Relaxed structures: F-43m GaSb(110) on F-43m SiGe(110)

3 cells of GaSb(110) on 4 of SiGe(110), with [1-1-2] along [1-10]; the film is strained by +4.5% and +4.5% in the plane and −2.1% along its normal. The learned potential PET-MAD placed the film on the substrate, for up to three pairs of terminations. DFT then relaxed up to 6 Å on each side of the interface, with the rest of the substrate held and the rest of the film rigid, and the same atoms of each slab alone.

The interface (33 Ga, 48 Ge, 8 H, 33 Sb and 48 Si atoms), relaxed in r2SCAN+rVV10:
170
Lattice="7.8213 0 0 0 11.061 0 0 0 60.48" pbc="T T F"
H 0.014 0.519 7.201
H 3.924 0.519 7.201
H 1.962 3.64 7.172
H 5.872 3.64 7.172
H 0.014 6.05 7.201
H 3.924 6.05 7.201
H 1.962 9.171 7.172
H 5.872 9.171 7.172
Si 0.007 1.399 8.409
Si 3.918 1.399 8.409
Ge 1.963 2.748 8.424
Ge 5.874 2.748 8.424
Si 0.007 6.929 8.409
Si 3.918 6.929 8.409
Ge 1.963 8.278 8.424
Ge 5.874 8.278 8.424
Ge 0.007 0.002 10.344
Ge 3.918 0.002 10.344
Si 1.961 4.153 10.343
Si 5.872 4.153 10.343
Ge 0.007 5.533 10.344
Ge 3.918 5.533 10.344
Si 1.961 9.684 10.343
Si 5.872 9.684 10.343
Si 0.003 1.384 12.297
Si 3.913 1.384 12.297
Ge 1.959 2.766 12.299
Ge 5.87 2.766 12.299
Si 0.003 6.914 12.297
Si 3.913 6.914 12.297
Ge 1.959 8.297 12.299
Ge 5.87 8.297 12.299
Ge 0 0 14.252
Ge 3.911 0 14.252
Si 1.955 4.148 14.252
Si 5.866 4.148 14.252
Ge 0 5.53 14.252
Ge 3.911 5.53 14.252
Si 1.955 9.678 14.252
Si 5.866 9.678 14.252
Si 0 1.383 16.208
Si 3.911 1.383 16.208
Ge 1.955 2.765 16.208
Ge 5.866 2.765 16.208
Si 0 6.913 16.208
Si 3.911 6.913 16.208
Ge 1.955 8.296 16.208
Ge 5.866 8.296 16.208
Ge 0 0 18.163
Ge 3.911 0 18.163
Si 1.955 4.148 18.163
Si 5.866 4.148 18.163
Ge 0 5.53 18.163
Ge 3.911 5.53 18.163
Si 1.955 9.678 18.163
Si 5.866 9.678 18.163
Si 0 1.383 20.118
Si 3.911 1.383 20.118
Ge 1.955 2.765 20.118
Ge 5.866 2.765 20.118
Si 0 6.913 20.118
Si 3.911 6.913 20.118
Ge 1.955 8.296 20.118
Ge 5.866 8.296 20.118
Ge 0 0 22.074
Ge 3.911 0 22.074
Si 1.955 4.148 22.074
Si 5.866 4.148 22.074
Ge 0 5.53 22.074
Ge 3.911 5.53 22.074
Si 1.955 9.678 22.074
Si 5.866 9.678 22.074
Si 0 1.383 24.029
Si 3.911 1.383 24.029
Ge 1.955 2.765 24.029
Ge 5.866 2.765 24.029
Si 0 6.913 24.029
Si 3.911 6.913 24.029
Ge 1.955 8.296 24.029
Ge 5.866 8.296 24.029
Ge 3.916 5.466 25.95
Si 5.854 9.723 25.947
Ge 3.889 0.031 26.013
Ge 7.782 0.079 26.036
Si 1.982 4.068 26.02
Si 5.888 4.113 26.016
Ge 0.045 5.468 25.956
Si 1.909 9.744 25.954
Si 3.861 6.984 27.77
Ge 5.886 8.227 27.77
Ge 1.93 8.323 27.845
Si 7.814 6.862 27.864
Ge 1.977 2.726 28.048
Si 3.961 1.299 28.069
Si 7.807 1.406 28.088
Ge 5.805 2.812 28.057
Ge 3.572 5.844 29.82
Si 6.148 9.326 29.823
Si 1.729 4.312 29.858
Si 5.563 4.405 29.907
Si 2.237 9.576 29.871
Ge 0.181 10.845 29.882
Ge 7.567 5.688 29.954
Ge 4.248 10.865 29.984
Ga 7.167 7.669 31.444
Sb 2.325 7.67 31.663
Ga 5.001 0.728 32.139
Ga 2.402 3.736 32.058
Sb 5.026 3.368 32.205
Sb 7.467 10.846 32.447
Sb 6.224 7.315 33.943
Ga 3.676 8.322 33.959
Ga 1.079 1.016 34.224
Sb 1.001 3.696 34.247
Ga 6.26 4.642 34.185
Sb 3.571 11.022 34.196
Sb 2.36 7.368 36.129
Ga 7.575 8.26 36.124
Ga 4.993 0.884 36.227
Sb 4.94 3.619 36.242
Sb 7.544 11.002 36.24
Ga 2.425 4.664 36.264
Ga 1.069 0.92 38.312
Sb 1.031 3.659 38.311
Ga 6.283 4.607 38.312
Sb 6.245 7.346 38.311
Ga 3.676 8.294 38.312
Sb 3.638 11.033 38.311
Ga 4.98 0.92 40.426
Sb 4.941 3.659 40.426
Ga 2.373 4.607 40.426
Sb 2.334 7.346 40.426
Ga 7.587 8.294 40.426
Sb 7.548 11.033 40.426
Ga 1.069 0.92 42.541
Sb 1.031 3.659 42.54
Ga 6.283 4.607 42.541
Sb 6.245 7.346 42.54
Ga 3.676 8.294 42.541
Sb 3.638 11.033 42.54
Ga 4.98 0.92 44.655
Sb 4.941 3.659 44.655
Ga 2.373 4.607 44.655
Sb 2.334 7.346 44.655
Ga 7.587 8.294 44.655
Sb 7.548 11.033 44.655
Ga 1.069 0.92 46.77
Sb 1.031 3.659 46.77
Ga 6.283 4.607 46.77
Sb 6.245 7.346 46.77
Ga 3.676 8.294 46.77
Sb 3.638 11.033 46.77
Ga 4.985 0.922 48.889
Sb 4.953 3.666 48.89
Ga 2.378 4.609 48.889
Sb 2.346 7.353 48.89
Ga 7.592 8.296 48.889
Sb 7.56 11.04 48.89
Sb 0.999 3.635 50.991
Sb 6.213 7.322 50.991
Sb 3.606 11.009 50.991
Ga 1.05 0.905 51.06
Ga 6.264 4.592 51.06
Ga 3.657 8.279 51.06
Ga 5.331 1.187 52.559
Ga 2.724 4.874 52.559
Ga 0.117 8.561 52.559
Sb 7.668 0.07 53.297
Sb 5.06 3.757 53.297
Sb 2.453 7.445 53.297

The strained slab of F-43m GaSb(110) alone (33 Ga and 33 Sb atoms), relaxed in r2SCAN+rVV10:
66
Lattice="7.8213 0 0 0 11.061 0 0 0 34.56" pbc="T T F"
Sb 5.034 3.685 6.548
Sb 2.427 7.372 6.548
Sb 7.64 11.058 6.549
Ga 5.315 1.119 7.281
Ga 2.708 4.806 7.281
Ga 0.102 8.492 7.28
Ga 1.018 0.853 8.781
Sb 0.966 3.58 8.835
Ga 6.232 4.54 8.781
Sb 6.18 7.268 8.835
Ga 3.625 8.227 8.781
Sb 3.573 10.954 8.835
Ga 4.955 0.875 10.939
Sb 4.929 3.618 10.931
Ga 2.349 4.561 10.939
Sb 2.322 7.305 10.931
Ga 7.563 8.248 10.939
Sb 7.536 10.992 10.931
Ga 1.04 0.878 13.053
Sb 1.002 3.616 13.052
Ga 6.254 4.565 13.053
Sb 6.216 7.303 13.052
Ga 3.647 8.252 13.053
Sb 3.609 10.99 13.052
Ga 4.951 0.878 15.167
Sb 4.912 3.616 15.167
Ga 2.344 4.565 15.167
Sb 2.305 7.303 15.167
Ga 7.558 8.252 15.167
Sb 7.519 10.99 15.167
Ga 1.04 0.878 17.282
Sb 1.002 3.616 17.281
Ga 6.254 4.565 17.282
Sb 6.216 7.303 17.281
Ga 3.647 8.252 17.282
Sb 3.609 10.99 17.281
Ga 4.951 0.878 19.396
Sb 4.912 3.616 19.396
Ga 2.344 4.565 19.396
Sb 2.305 7.303 19.396
Ga 7.558 8.252 19.396
Sb 7.519 10.99 19.396
Ga 1.04 0.878 21.511
Sb 1.002 3.616 21.511
Ga 6.254 4.565 21.511
Sb 6.216 7.303 21.511
Ga 3.647 8.252 21.511
Sb 3.609 10.99 21.511
Ga 4.956 0.879 23.63
Sb 4.924 3.623 23.631
Ga 2.349 4.566 23.63
Sb 2.317 7.31 23.631
Ga 7.563 8.253 23.63
Sb 7.531 10.997 23.631
Sb 0.969 3.592 25.731
Sb 6.184 7.279 25.731
Sb 3.576 10.966 25.731
Ga 1.021 0.863 25.801
Ga 6.235 4.55 25.801
Ga 3.628 8.236 25.801
Ga 5.302 1.144 27.3
Ga 2.695 4.831 27.3
Ga 0.088 8.518 27.3
Sb 7.638 0.028 28.038
Sb 5.031 3.715 28.038
Sb 2.424 7.402 28.038
